Relaxed surfaces of WIr3Ti4 (Im-3m)

Miller indices refer to the conventional cell with roughly a = 6.2 Å. A slab's termination, or an adsorbate's site, needn't be the most stable one. Unless it was free, the lattice is the bulk crystal's, which may come from another functional.

A (110) slab (6 Ir, 8 Ti and 2 W atoms), relaxed in RPBE with the first 8 atoms held:
16
Lattice="5.4406 0 0 -1.8135 5.1295 0 0 0 21.4034" pbc="T T F"
Ti 2.72 0 6.088
Ti -0.907 2.565 6.088
W 0 0 6.212
Ir 1.814 2.565 6.304
Ti 0.907 1.282 8.341
Ir 3.627 1.282 8.341
Ir 0 3.847 8.341
Ti 2.72 3.847 8.341
Ir 0 0 10.587
Ti 2.72 0 10.603
Ti -0.907 2.565 10.603
W 1.814 2.565 10.56
Ir 3.594 1.306 12.639
Ir 0.033 3.824 12.639
Ti 0.922 1.303 12.836
Ti 2.705 3.826 12.836

A (110) slab (6 Ir, 8 Ti and 2 W atoms), relaxed in RPBE with the first 8 atoms held:
16
Lattice="5.4406 0 0 -1.8135 5.1295 0 0 0 21.4034" pbc="T T F"
Ti 0.921 1.302 6.088
Ti 2.706 3.827 6.088
Ir 3.599 1.302 6.293
Ir 0.028 3.827 6.293
Ir 0 0 8.341
Ti 2.72 0 8.341
Ti -0.907 2.565 8.341
W 1.814 2.565 8.341
Ti 0.906 1.282 10.595
Ir 3.633 1.278 10.577
Ti 2.721 3.848 10.595
Ir -0.006 3.851 10.577
Ir 1.814 2.565 12.624
W 0 0 12.715
Ti 2.72 0 12.837
Ti -0.907 2.565 12.837

A (110) slab with H added as an adsorbate (1 H, 12 Ir, 16 Ti and 4 W atoms), relaxed in RPBE with the first 16 atoms held:
33
Lattice="3.6271 5.1295 0 -7.2542 5.1295 0 0 0 21.4034" pbc="T T F"
Ti 0.921 1.302 6.088
Ti -2.734 3.827 6.088
Ti 2.706 3.827 6.088
Ti -0.893 6.432 6.088
Ir -1.841 1.302 6.293
Ir -5.413 3.827 6.293
Ir 0.028 3.827 6.293
Ir -3.655 6.432 6.293
Ir 0 0 8.341
W -3.627 2.565 8.341
Ti -0.907 2.565 8.341
W 1.814 2.565 8.341
Ti -4.534 5.129 8.341
Ir -1.814 5.129 8.341
Ti 0.907 5.129 8.341
Ti -2.72 7.694 8.341
Ir -1.814 1.283 10.585
Ti 0.907 1.285 10.59
Ti -2.724 3.848 10.594
Ti 2.718 3.846 10.59
Ir -5.459 3.86 10.575
Ir -0.005 3.851 10.589
Ir -3.627 6.412 10.571
Ti -0.909 6.415 10.594
Ir -3.652 2.582 12.618
Ir 1.811 2.566 12.628
W 0.001 0 12.701
W -1.816 5.131 12.697
Ti -4.545 5.139 12.84
Ti -2.733 7.701 12.84
Ti -0.915 2.577 12.854
Ti 0.893 5.133 12.854
H -1.161 0.821 13.931

A (110) slab with H added as an adsorbate (1 H, 12 Ir, 16 Ti and 4 W atoms), relaxed in RPBE with the first 16 atoms held:
33
Lattice="3.6271 5.1295 0 -7.2542 5.1295 0 0 0 21.4034" pbc="T T F"
Ti -0.907 2.565 6.088
Ti -4.534 5.129 6.088
Ti 0.907 5.129 6.088
Ti -2.72 7.694 6.088
W 0 0 6.212
W -1.814 5.129 6.212
Ir -3.627 2.565 6.304
Ir 1.814 2.565 6.304
Ir -1.814 1.282 8.341
Ti 0.907 1.282 8.341
Ir -5.441 3.847 8.341
Ti -2.72 3.847 8.341
Ir 0 3.847 8.341
Ti 2.72 3.847 8.341
Ir -3.627 6.412 8.341
Ti -0.907 6.412 8.341
Ir -0.006 0.004 10.598
W -3.62 2.56 10.571
Ti -0.91 2.567 10.595
Ti -4.533 5.128 10.594
Ir -1.816 5.131 10.591
Ti 0.904 5.131 10.595
W -5.433 7.689 10.559
Ti -2.719 7.693 10.594
Ir -5.401 3.819 12.635
Ir 0.034 3.823 12.627
Ir -3.656 6.433 12.635
Ir -1.883 1.331 12.692
Ti -2.735 3.821 12.842
Ti -6.308 6.443 12.84
Ti -0.887 6.435 12.842
Ti -4.55 8.929 12.84
H -0.879 0.621 13.902

A (110) slab with H added as an adsorbate (1 H, 12 Ir, 16 Ti and 4 W atoms), relaxed in RPBE with the first 16 atoms held:
33
Lattice="3.6271 5.1295 0 -7.2542 5.1295 0 0 0 21.4034" pbc="T T F"
Ti 0.921 1.302 6.088
Ti -2.734 3.827 6.088
Ti 2.706 3.827 6.088
Ti -0.893 6.432 6.088
Ir -1.841 1.302 6.293
Ir -5.413 3.827 6.293
Ir 0.028 3.827 6.293
Ir -3.655 6.432 6.293
Ir 0 0 8.341
W -3.627 2.565 8.341
Ti -0.907 2.565 8.341
W 1.814 2.565 8.341
Ti -4.534 5.129 8.341
Ir -1.814 5.129 8.341
Ti 0.907 5.129 8.341
Ti -2.72 7.694 8.341
Ir -1.779 1.258 10.587
Ti 0.923 1.305 10.568
Ti -2.72 3.847 10.599
Ti 2.704 3.824 10.568
Ir -5.475 3.872 10.587
Ir -0.007 3.852 10.576
Ir -3.62 6.407 10.576
Ti -0.907 6.412 10.599
Ir -3.627 2.565 12.614
Ir 1.814 2.565 12.613
W -1.814 5.129 12.699
W 0 0 12.769
Ti -0.889 2.558 12.851
Ti -4.546 5.144 12.851
Ti 0.919 5.115 12.851
Ti -2.738 7.701 12.851
H 0 0 14.543
